Relaxed structures: P4/mmm TiAl(110) on Pbcn Mo2C(101)

8 cells of TiAl(110) on 3 of Mo2C(101), with [1-1-2] along [1-1-1]; the film is strained by +2.9% and −3.9% in the plane and +0.8% along its normal. The learned potential PET-MAD placed the film on the substrate, for up to three pairs of terminations. DFT then relaxed up to 6 Å on each side of the interface, with the rest of the substrate held and the rest of the film rigid, and the same atoms of each slab alone.

The interface (48 Al, 42 C, 84 Mo and 48 Ti atoms), relaxed in r2SCAN+rVV10:
222
Lattice="6.0462 7.0287 0 -12.0925 7.0287 0 0 0 35.84" pbc="T T F"
C -2.17 1.522 6.574
C -8.216 8.551 6.574
C -2.17 8.551 6.574
Mo -3.774 2.809 6.719
Mo 2.272 2.809 6.719
Mo -3.774 9.838 6.719
Mo -0.677 2.997 6.795
C -6.76 5.011 6.848
C -0.713 5.011 6.848
Mo -6.723 10.025 6.795
Mo -0.677 10.025 6.795
C -6.76 12.04 6.848
Mo -6.91 7.04 7.237
Mo -0.863 7.04 7.237
Mo 5.183 7.04 7.237
Mo -9.688 7.233 7.359
Mo -3.642 7.233 7.359
Mo 2.405 7.233 7.359
Mo -8.36 4.959 8.26
Mo -2.313 4.959 8.26
Mo 3.733 4.959 8.26
Mo -5.319 4.918 8.376
Mo 0.727 4.918 8.376
Mo -5.319 11.947 8.376
C -3.778 3.468 8.592
C 2.268 3.468 8.592
C -11.366 6.984 8.595
C -5.32 6.984 8.595
C 0.727 6.984 8.595
C -3.778 10.497 8.592
Mo 0.693 2.04 8.832
Mo -5.353 9.069 8.832
Mo 0.693 9.069 8.832
Mo -2.253 1.981 8.868
Mo -8.299 9.009 8.868
Mo -2.253 9.009 8.868
Mo -9.813 6.823 10.052
Mo -6.807 6.833 10.088
Mo -3.767 6.823 10.052
Mo -0.76 6.833 10.088
Mo 2.279 6.823 10.052
Mo 5.286 6.833 10.088
C -8.326 5.369 10.318
C -2.28 5.369 10.318
C 3.767 5.369 10.318
C -0.75 1.877 10.365
C -6.796 8.906 10.365
C -0.75 8.906 10.365
Mo -3.765 3.92 10.64
Mo 2.281 3.92 10.64
Mo -6.775 3.964 10.613
Mo -0.728 3.964 10.613
Mo -3.765 10.949 10.64
Mo -6.775 10.993 10.613
Mo -2.286 1.744 11.789
Mo 0.737 1.71 11.826
Mo -5.31 8.739 11.826
Mo 0.737 8.739 11.826
Mo -8.333 8.772 11.789
Mo -2.286 8.772 11.789
C -5.307 3.792 12.087
C 0.74 3.792 12.087
C -9.809 7.306 12.087
C -3.763 7.306 12.087
C 2.284 7.306 12.087
C -5.307 10.821 12.087
Mo -5.31 5.874 12.347
Mo 0.737 5.874 12.347
Mo -5.31 12.902 12.347
Mo -8.333 5.84 12.384
Mo -2.286 5.84 12.384
Mo 3.76 5.84 12.384
Mo -3.766 3.651 13.529
Mo 2.295 3.671 13.521
Mo -3.749 10.697 13.502
Mo -0.736 3.632 13.571
Mo -6.782 10.661 13.567
Mo -0.735 10.673 13.574
C -6.791 5.726 13.832
C -0.735 5.719 13.842
C -8.32 9.232 13.849
C -2.27 9.229 13.823
C -6.784 12.738 13.823
C -2.279 2.193 13.862
Mo -0.727 0.771 14.054
Mo -9.789 7.77 14.135
Mo -6.782 7.811 14.082
Mo -3.719 7.755 14.147
Mo -0.719 7.81 14.096
Mo 2.265 7.765 14.133
Mo 3.726 5.586 15.22
Mo -8.317 5.632 15.319
Mo -5.328 5.577 15.325
Mo -2.292 5.575 15.28
Mo 0.735 5.591 15.335
Mo -5.305 12.6 15.31
C -3.763 11.178 15.531
C -3.811 4.107 15.555
C 2.253 4.13 15.597
C -11.321 7.636 15.574
C -5.26 7.671 15.571
C 0.71 7.66 15.649
Mo 0.731 2.682 15.761
Mo -5.314 9.749 15.83
Mo -2.309 2.626 15.903
Mo -8.378 9.681 15.907
Mo -2.281 9.716 15.863
Mo 0.645 9.744 15.853
Mo -0.754 0.468 16.969
Mo -6.783 7.553 17
Mo 2.355 7.58 16.958
Mo -3.787 7.388 17.065
Mo -9.796 7.541 17.08
Mo -0.721 7.501 17.166
C -0.704 2.483 17.288
C -2.247 5.996 17.319
C 3.787 6.093 17.259
C -6.827 9.614 17.348
Mo -0.723 4.493 17.389
C -8.357 6.137 17.385
C -0.839 9.56 17.388
Mo -6.755 11.673 17.365
Mo -3.775 4.542 17.538
Mo -6.872 4.634 17.477
Mo 2.317 4.706 17.612
Mo -3.774 11.59 17.556
Ti -2.679 9.244 18.558
Al -5.422 9.264 18.789
Ti -8.359 9.863 18.839
Al -3.058 2.495 19.148
Al -5.114 6.234 19.111
Ti 0.361 10.028 19.072
Ti -0.374 1.856 19.245
Al 4.209 6.251 19.298
Ti 1.407 6.943 19.308
Ti -5.221 12.692 19.32
Ti -2.011 5.503 19.398
Ti -7.778 6.967 19.355
Al 0.627 4.358 19.63
Al -10.084 8.015 19.692
Al -2.354 11.492 19.726
Al -0.934 7.823 19.834
Al -3.985 4.355 21.166
Ti -4.403 10.441 21.212
Ti 2.532 5.273 21.341
Ti -3.053 7.087 21.341
Al -5.617 7.922 21.323
Al 3.553 7.915 21.326
Al -6.994 11.378 21.251
Ti -1.369 3.433 21.384
Ti -6.548 5.316 21.36
Al -1.723 9.664 21.426
Al 1.289 2.646 21.528
Al -0.193 6.085 21.521
Al -9.318 6.171 21.496
Ti -12.023 7.052 21.458
Ti -8.146 8.834 21.485
Ti 0.998 8.783 21.467
Ti -0.66 1.733 23.433
Al -3.246 2.648 23.373
Ti -5.851 3.546 23.39
Al 0.527 4.383 23.411
Ti -2.165 5.251 23.353
Al -4.772 6.146 23.357
Al 4.317 6.121 23.368
Ti -7.388 7.032 23.41
Ti 1.71 7.023 23.404
Al -10.061 7.902 23.416
Al -0.993 7.899 23.366
Ti -3.678 8.777 23.372
Al -6.261 9.675 23.354
Ti -8.876 10.577 23.416
Al -2.492 11.402 23.353
Ti -5.144 12.245 23.366
Al 1.282 2.629 25.377
Ti -1.361 3.509 25.374
Al -4.008 4.386 25.377
Ti -6.652 5.266 25.374
Ti 2.418 5.266 25.374
Al -9.299 6.144 25.377
Al -0.23 6.144 25.377
Ti -11.942 7.023 25.374
Ti -2.873 7.023 25.374
Al -5.52 7.901 25.377
Al 3.549 7.901 25.377
Ti -8.163 8.78 25.374
Ti 0.906 8.78 25.374
Al -1.741 9.658 25.377
Ti -4.384 10.537 25.374
Al -7.032 11.415 25.377
Ti -0.609 1.751 27.364
Al -3.253 2.63 27.384
Ti -5.899 3.508 27.364
Al 0.525 4.387 27.384
Ti -2.12 5.265 27.364
Al -4.765 6.144 27.384
Al 4.304 6.144 27.384
Ti -7.411 7.023 27.364
Ti 1.659 7.023 27.364
Al -10.055 7.902 27.384
Al -0.986 7.902 27.384
Ti -3.632 8.78 27.364
Al -6.277 9.659 27.384
Ti -8.922 10.537 27.364
Al -2.498 11.416 27.384
Ti -5.143 12.294 27.364
Al 1.28 2.631 29.336
Ti -1.365 3.508 29.341
Al -4.011 4.388 29.336
Ti -6.656 5.265 29.341
Ti 2.414 5.265 29.341
Al -9.301 6.145 29.336
Al -0.232 6.145 29.336
Ti -11.946 7.022 29.341
Ti -2.877 7.022 29.341
Al -5.523 7.902 29.336
Al 3.547 7.902 29.336
Ti -8.167 8.779 29.341
Ti 0.902 8.779 29.341
Al -1.744 9.659 29.336
Ti -4.388 10.536 29.341
Al -7.034 11.417 29.336

The strained slab of P4/mmm TiAl(110) alone (48 Al and 48 Ti atoms), relaxed in r2SCAN+rVV10:
96
Lattice="6.0462 7.0287 0 -12.0925 7.0287 0 0 0 23.04" pbc="T T F"
Ti -0.565 1.705 6.564
Al -3.211 2.584 6.556
Ti -5.856 3.463 6.564
Al 0.568 4.341 6.556
Ti -2.077 5.22 6.564
Al -4.722 6.099 6.556
Al 4.347 6.098 6.556
Ti -7.367 6.979 6.564
Ti 1.702 6.977 6.564
Al -10.013 7.856 6.556
Al -0.943 7.856 6.556
Ti -3.588 8.734 6.564
Al -6.233 9.613 6.556
Ti -8.879 10.491 6.564
Al -2.455 11.37 6.556
Ti -5.1 12.249 6.564
Al 1.325 2.584 8.489
Ti -1.32 3.462 8.542
Al -3.966 4.341 8.489
Ti -6.611 5.22 8.542
Ti 2.458 5.219 8.542
Al -9.256 6.098 8.489
Al -0.187 6.098 8.489
Ti -11.901 6.976 8.542
Ti -2.832 6.977 8.542
Al -5.477 7.856 8.489
Al 3.592 7.855 8.489
Ti -8.123 8.734 8.542
Ti 0.947 8.733 8.542
Al -1.698 9.613 8.489
Ti -4.343 10.492 8.542
Al -6.989 11.37 8.489
Ti -0.564 1.705 10.534
Al -3.209 2.583 10.518
Ti -5.854 3.462 10.534
Al 0.57 4.34 10.518
Ti -2.075 5.219 10.534
Al -4.721 6.097 10.518
Al 4.349 6.097 10.518
Ti -7.366 6.976 10.534
Ti 1.704 6.976 10.534
Al -10.011 7.854 10.518
Al -0.942 7.855 10.518
Ti -3.587 8.733 10.534
Al -6.232 9.612 10.518
Ti -8.877 10.49 10.534
Al -2.453 11.369 10.518
Ti -5.098 12.248 10.534
Al 1.325 2.582 12.506
Ti -1.318 3.461 12.503
Al -3.965 4.339 12.506
Ti -6.608 5.219 12.503
Ti 2.461 5.219 12.503
Al -9.256 6.097 12.506
Al -0.187 6.097 12.506
Ti -11.899 6.976 12.503
Ti -2.83 6.976 12.503
Al -5.477 7.854 12.506
Al 3.592 7.854 12.506
Ti -8.12 8.733 12.503
Ti 0.949 8.733 12.503
Al -1.698 9.611 12.506
Ti -4.341 10.49 12.503
Al -6.989 11.368 12.506
Ti -0.566 1.704 14.493
Al -3.21 2.583 14.513
Ti -5.856 3.461 14.493
Al 0.569 4.34 14.513
Ti -2.077 5.218 14.493
Al -4.722 6.097 14.513
Al 4.348 6.097 14.513
Ti -7.368 6.976 14.493
Ti 1.702 6.976 14.493
Al -10.012 7.855 14.513
Al -0.943 7.855 14.513
Ti -3.589 8.733 14.493
Al -6.233 9.612 14.513
Ti -8.879 10.49 14.493
Al -2.454 11.369 14.513
Ti -5.1 12.247 14.493
Al 1.323 2.584 16.464
Ti -1.322 3.461 16.47
Al -3.968 4.341 16.464
Ti -6.613 5.218 16.47
Ti 2.457 5.218 16.47
Al -9.258 6.098 16.464
Al -0.189 6.098 16.464
Ti -11.903 6.975 16.47
Ti -2.834 6.975 16.47
Al -5.479 7.855 16.464
Al 3.59 7.855 16.464
Ti -8.124 8.732 16.47
Ti 0.945 8.732 16.47
Al -1.7 9.612 16.464
Ti -4.345 10.489 16.47
Al -6.991 11.37 16.464

The interface (48 Al, 42 C, 84 Mo and 48 Ti atoms), relaxed in r2SCAN+rVV10:
222
Lattice="6.0462 7.0287 0 -12.0925 7.0287 0 0 0 38.4" pbc="T T F"
Mo -8.6 5.167 7.631
Mo -2.553 5.167 7.631
Mo 3.493 5.166 7.631
C -2.245 1.568 8.422
Mo -3.702 3.003 8.436
Mo 2.345 3.003 8.436
C -6.758 5.082 8.44
C -0.711 5.082 8.44
C -8.291 8.597 8.422
C -2.245 8.597 8.422
Mo -3.702 10.032 8.436
C -6.758 12.111 8.44
Mo -0.698 2.973 8.522
Mo -6.744 10.002 8.522
Mo -0.698 10.002 8.522
Mo -9.68 7.131 8.992
Mo -6.907 7.107 9.006
Mo -3.634 7.131 8.992
Mo -0.861 7.107 9.006
Mo 2.413 7.131 8.992
Mo 5.185 7.107 9.006
Mo -5.377 4.881 10.02
Mo 0.67 4.881 10.02
Mo -5.377 11.909 10.02
Mo -8.302 4.874 10.106
Mo -2.255 4.874 10.106
Mo 3.791 4.874 10.106
C -11.327 6.957 10.307
C -5.281 6.957 10.307
C 0.766 6.957 10.307
C -3.815 3.448 10.396
C 2.231 3.448 10.396
C -3.815 10.476 10.396
Mo 0.66 2.024 10.575
Mo -5.386 9.053 10.575
Mo 0.66 9.053 10.575
Mo -2.287 1.977 10.659
Mo -8.334 9.006 10.659
Mo -2.287 9.006 10.659
Mo -9.813 6.833 11.795
Mo -6.774 6.814 11.82
Mo -3.767 6.833 11.795
Mo -0.728 6.814 11.82
Mo 2.279 6.833 11.795
Mo 5.319 6.814 11.82
C -0.75 1.864 12.118
C -8.326 5.397 12.133
C -2.28 5.397 12.133
C 3.766 5.397 12.133
C -6.797 8.893 12.118
C -0.75 8.893 12.118
Mo -3.762 3.93 12.415
Mo 2.284 3.93 12.415
Mo -6.789 3.953 12.385
Mo -0.743 3.953 12.385
Mo -6.789 10.982 12.385
Mo -3.762 10.958 12.415
Mo -2.286 1.744 13.554
Mo 0.737 1.71 13.591
Mo -5.31 8.739 13.591
Mo 0.737 8.739 13.591
Mo -8.333 8.772 13.554
Mo -2.286 8.772 13.554
C -5.307 3.792 13.851
C 0.74 3.792 13.851
C -9.809 7.306 13.851
C -3.763 7.306 13.851
C 2.284 7.306 13.851
C -5.307 10.821 13.851
Mo -8.309 5.864 14.129
Mo -5.29 5.865 14.12
Mo 0.739 5.872 14.113
Mo -5.295 12.899 14.108
Mo -2.291 5.847 14.162
Mo 3.759 5.853 14.16
Mo 2.323 3.66 15.316
Mo -3.744 10.686 15.271
Mo -0.724 10.676 15.339
Mo -0.723 3.65 15.355
Mo -3.768 3.658 15.364
Mo -6.775 10.675 15.357
C -2.269 2.207 15.628
C -6.757 5.739 15.593
C -0.75 5.722 15.61
C -2.258 9.237 15.579
C -6.813 12.747 15.602
C -8.285 9.254 15.688
Mo -0.734 0.774 15.81
Mo -0.731 7.809 15.837
Mo -9.756 7.786 15.876
Mo -6.757 7.841 15.861
Mo -3.771 7.798 15.896
Mo 2.276 7.785 15.883
Mo 0.788 5.546 17.039
Mo -8.344 5.603 16.975
Mo -2.363 5.587 17.043
Mo -5.293 12.563 17.011
Mo -5.33 5.525 17.128
Mo 3.71 5.605 17.097
C -11.267 7.617 17.265
C 0.71 7.632 17.344
C -5.299 7.657 17.338
C -3.766 11.145 17.263
C 2.291 4.121 17.413
Mo 0.777 2.676 17.544
C -3.791 4.075 17.46
Mo -2.321 9.653 17.61
Mo -2.23 2.607 17.718
Mo 0.689 9.713 17.657
Mo -8.334 9.71 17.823
Mo -5.252 9.724 17.849
Mo -0.693 0.497 18.634
Mo -3.695 7.432 18.641
Mo -9.738 7.499 18.749
Mo 2.288 7.483 18.715
Mo -6.772 7.434 18.786
Mo -0.715 4.57 18.922
Mo -0.769 7.531 18.854
C -8.335 6.032 19.005
Mo -6.934 4.524 19.086
C -2.284 5.958 19.152
C 3.772 6.202 19.202
C -0.749 9.53 19.209
Mo -6.929 11.715 19.153
Al -3.834 11.699 19.211
C -0.625 2.499 19.272
C -6.543 9.53 19.439
Ti -3.625 4.402 19.549
Ti 1.253 2.464 20.392
Ti -2.483 9.591 20.392
Al 1.058 8.941 20.619
Al 2.888 5.152 20.729
Al -8.006 9.022 20.733
Ti 0.286 6.1 20.825
Al -11.443 6.716 20.808
Ti 3.964 8.01 20.773
Ti -5.195 8.195 20.842
Al -5.82 5.611 20.995
Ti -8.673 6.217 21.033
Al -2.572 6.88 20.998
Ti -5.553 10.852 20.976
Al -1.158 3.553 21.157
Al -0.205 1.715 22.843
Ti 1.04 4.343 22.796
Ti 4.788 6.03 22.798
Al 2.106 7.033 22.788
Ti -0.643 7.98 22.782
Ti -9.603 8.059 22.846
Ti -2.946 2.686 22.884
Al -5.449 3.561 22.869
Al -8.45 10.564 22.905
Ti -1.98 11.386 22.855
Al -1.654 5.318 23.001
Ti -4.284 6.155 23.025
Al -6.936 7.106 22.95
Al -3.275 8.842 22.954
Al -4.596 12.367 23.018
Ti -5.892 9.674 23.117
Al 2.859 5.304 24.845
Ti 1.703 2.661 24.894
Al -0.917 3.518 24.859
Ti -3.576 4.386 24.943
Al -6.208 5.293 24.894
Ti -8.826 6.2 24.891
Ti 0.256 6.187 24.872
Al -11.509 7.072 24.867
Al -2.408 7.079 24.901
Ti 3.964 7.904 24.85
Al -7.758 8.821 24.934
Al 1.332 8.792 24.854
Ti -1.288 9.702 24.886
Al -3.915 10.584 24.935
Ti -6.588 11.504 24.942
Ti -5.103 7.932 24.96
Al -0.165 1.788 26.894
Ti -2.808 2.667 26.891
Al -5.455 3.545 26.894
Ti 0.971 4.424 26.891
Al -1.677 5.302 26.894
Ti -4.32 6.181 26.891
Ti 4.75 6.181 26.891
Al -6.967 7.059 26.894
Al 2.102 7.059 26.894
Ti -9.61 7.939 26.891
Ti -0.541 7.939 26.891
Al -3.188 8.817 26.894
Ti -5.831 9.696 26.891
Al -8.479 10.574 26.894
Ti -2.052 11.453 26.891
Al -4.7 12.331 26.894
Ti 1.723 2.667 28.881
Al -0.922 3.546 28.901
Ti -3.567 4.424 28.881
Al -6.212 5.303 28.901
Al 2.857 5.303 28.901
Ti -8.858 6.181 28.881
Ti 0.212 6.181 28.881
Al -11.502 7.06 28.901
Al -2.433 7.06 28.901
Ti -5.079 7.938 28.881
Ti 3.991 7.938 28.881
Al -7.723 8.817 28.901
Al 1.346 8.817 28.901
Ti -1.3 9.695 28.881
Al -3.945 10.575 28.901
Ti -6.59 11.453 28.881
Al -0.167 1.789 30.853
Ti -2.812 2.666 30.858
Al -5.458 3.546 30.853
Ti 0.967 4.423 30.858
Al -1.679 5.304 30.853
Ti -4.324 6.181 30.858
Ti 4.746 6.181 30.858
Al -6.969 7.061 30.853
Al 2.1 7.061 30.853
Ti -9.614 7.938 30.858
Ti -0.545 7.938 30.858
Al -3.191 8.818 30.853
Ti -5.835 9.695 30.858
Al -8.481 10.575 30.853
Ti -2.057 11.452 30.858
Al -4.702 12.332 30.853

The interface (48 Al, 42 C, 84 Mo and 48 Ti atoms), relaxed in r2SCAN+rVV10:
222
Lattice="6.0462 7.0287 0 -12.0925 7.0287 0 0 0 38.4" pbc="T T F"
C -2.142 1.471 7.699
C -8.188 8.5 7.699
C -2.142 8.5 7.699
Mo -0.73 2.897 7.87
C -6.728 4.933 7.908
C -0.682 4.933 7.908
Mo -6.776 9.925 7.87
Mo -0.73 9.925 7.87
C -6.728 11.961 7.908
Mo -6.812 6.962 8.244
Mo -0.766 6.962 8.244
Mo 5.28 6.962 8.244
Mo -9.61 7.22 8.385
Mo -3.564 7.22 8.385
Mo 2.482 7.22 8.385
Mo -8.371 4.948 9.31
Mo -2.325 4.948 9.31
Mo 3.721 4.948 9.31
Mo -5.294 4.888 9.436
Mo 0.752 4.888 9.436
Mo -5.294 11.917 9.436
C -3.797 3.489 9.509
C 2.249 3.489 9.509
C -3.797 10.518 9.509
C -11.332 6.982 9.601
C -5.286 6.982 9.601
C 0.76 6.982 9.601
Mo -2.307 2.062 9.816
Mo 0.732 2.062 9.819
Mo -8.353 9.091 9.816
Mo -5.314 9.091 9.819
Mo -2.307 9.091 9.816
Mo 0.732 9.091 9.819
Mo -9.819 6.817 11.053
Mo -6.807 6.837 11.084
Mo -3.772 6.817 11.053
Mo -0.761 6.837 11.084
Mo 2.274 6.817 11.053
Mo 5.285 6.837 11.084
C -0.757 1.879 11.321
C -8.315 5.366 11.334
C -2.269 5.366 11.334
C 3.777 5.366 11.334
C -6.803 8.908 11.321
C -0.757 8.908 11.321
Mo -6.748 3.959 11.587
Mo -0.702 3.959 11.587
Mo -6.748 10.988 11.587
Mo -3.753 3.913 11.66
Mo 2.293 3.913 11.66
Mo -3.753 10.941 11.66
Mo -2.286 1.744 12.784
Mo 0.737 1.71 12.821
Mo -5.31 8.739 12.821
Mo 0.737 8.739 12.821
Mo -8.333 8.772 12.784
Mo -2.286 8.772 12.784
C -5.307 3.792 13.082
C 0.74 3.792 13.082
C -9.809 7.306 13.082
C -3.763 7.306 13.082
C 2.284 7.306 13.082
C -5.307 10.821 13.082
Mo -5.31 5.874 13.342
Mo 0.737 5.874 13.342
Mo -5.31 12.902 13.342
Mo -8.333 5.84 13.379
Mo -2.286 5.84 13.379
Mo 3.76 5.84 13.379
Mo -3.761 3.638 14.504
Mo 2.268 3.627 14.535
Mo -3.782 10.674 14.525
Mo -0.724 3.61 14.59
Mo -6.779 10.654 14.572
Mo -0.733 10.685 14.561
C -2.286 2.174 14.826
C -6.793 5.735 14.832
C -0.754 5.704 14.834
C -8.331 9.207 14.808
C -2.277 9.209 14.777
C -6.794 12.738 14.824
Mo -0.739 0.758 15.1
Mo -6.769 7.818 15.127
Mo -3.748 7.753 15.144
Mo -0.724 7.79 15.086
Mo 2.261 7.757 15.135
Mo -9.825 7.756 15.17
Mo -5.313 5.584 16.306
Mo -2.291 5.573 16.316
Mo 0.696 5.553 16.317
Mo 3.73 5.566 16.253
Mo -8.35 5.696 16.312
Mo -5.345 12.592 16.318
C -3.8 4.124 16.533
C -3.77 11.21 16.535
C 2.229 4.11 16.589
C -11.352 7.647 16.638
C 0.707 7.629 16.638
C -5.243 7.685 16.632
Mo 0.717 9.723 16.802
Mo -8.266 9.77 16.815
Mo -2.179 9.828 16.752
Mo -2.295 2.667 16.871
Mo 0.704 2.699 16.871
Mo -5.305 9.771 16.92
Mo 2.275 7.381 18.025
Mo 5.225 7.436 18.003
Mo -6.764 7.547 18.048
Mo -3.783 7.343 18.11
Mo -9.963 7.406 18.242
Mo -0.699 7.52 18.19
Mo -6.812 4.682 18.342
C 3.756 5.958 18.298
C -0.901 2.456 18.434
C -2.219 5.971 18.357
C -8.34 6.107 18.398
C -0.654 9.625 18.377
Mo -0.704 4.504 18.471
C -6.786 9.557 18.476
Mo -3.772 4.523 18.562
Mo 2.174 4.631 18.636
Mo -6.817 11.606 18.558
Mo -3.808 11.684 18.57
Mo -2.628 9.36 19.123
Mo -8.73 9.305 19.393
Mo -2.756 2.051 19.563
Al -5.17 6.135 20.272
Ti -0.33 1.945 20.373
Al 4.032 6.503 20.408
Ti -7.912 6.677 20.438
Ti 1.197 7.076 20.413
Ti -0.178 10.433 20.412
Ti -2.142 5.781 20.466
Ti -5.395 12.573 20.629
Al -6.469 9.914 20.75
Al 0.369 4.57 20.894
Ti -3.922 8.681 20.929
Al -3.745 3.748 21.048
Al -10.19 7.937 21.024
Al -1.23 8.103 21.045
Al -2.846 11.284 21.024
Ti 3.021 3.915 21.076
Al 3.364 8.21 22.492
Ti -1.633 3.713 22.74
Ti 0.773 9.057 22.728
Ti -0.092 0.193 22.797
Al 1.064 2.819 22.831
Ti -6.821 5.32 22.751
Ti 2.254 5.62 22.809
Al -9.511 6.197 22.832
Al -0.444 6.32 22.809
Al -5.786 7.91 22.774
Ti -8.298 8.899 22.752
Ti -3.144 7.081 22.893
Al -1.961 9.764 22.914
Ti -4.734 10.559 22.89
Al -7.203 11.65 22.878
Al -4.259 4.607 23.208
Ti -0.818 1.95 24.798
Al -3.44 2.76 24.813
Ti 2.96 3.689 24.799
Al 0.326 4.563 24.784
Al 4.093 6.363 24.805
Ti -7.648 7.136 24.807
Ti 1.447 7.218 24.812
Al -1.188 8.047 24.809
Al -10.264 8.065 24.772
Al -6.516 9.781 24.821
Al -2.731 11.555 24.814
Ti -5.369 12.461 24.832
Ti -6.158 3.631 24.89
Ti -2.28 5.442 24.892
Al -5.024 6.329 24.891
Ti -3.851 8.915 24.866
Ti -0.069 0.153 26.818
Al 1.062 2.788 26.821
Ti -1.581 3.668 26.818
Al -4.228 4.545 26.821
Ti -6.871 5.425 26.818
Ti 2.198 5.425 26.818
Al -9.518 6.303 26.821
Al -0.449 6.303 26.821
Ti -3.092 7.182 26.818
Al -5.74 8.06 26.821
Al 3.33 8.06 26.821
Ti -8.383 8.939 26.818
Ti 0.687 8.939 26.818
Al -1.961 9.817 26.821
Ti -4.604 10.696 26.818
Al -7.251 11.574 26.821
Ti -0.828 1.91 28.808
Al -3.473 2.789 28.828
Ti -6.119 3.667 28.808
Ti 2.951 3.667 28.808
Al 0.306 4.546 28.828
Ti -2.34 5.424 28.808
Al -4.984 6.303 28.828
Al 4.085 6.303 28.828
Ti -7.63 7.182 28.808
Ti 1.439 7.182 28.808
Al -10.275 8.061 28.828
Al -1.205 8.061 28.828
Ti -3.851 8.939 28.808
Al -6.496 9.818 28.828
Al -2.717 11.575 28.828
Ti -5.363 12.453 28.808
Ti -0.073 0.152 30.785
Al 1.06 2.79 30.779
Ti -1.585 3.667 30.785
Al -4.23 4.547 30.779
Ti -6.875 5.424 30.785
Ti 2.194 5.424 30.785
Al -9.521 6.304 30.779
Al -0.451 6.304 30.779
Ti -3.096 7.181 30.785
Al -5.742 8.061 30.779
Al 3.327 8.061 30.779
Ti -8.387 8.938 30.785
Ti 0.682 8.938 30.785
Al -1.963 9.818 30.779
Ti -4.608 10.695 30.785
Al -7.253 11.576 30.779
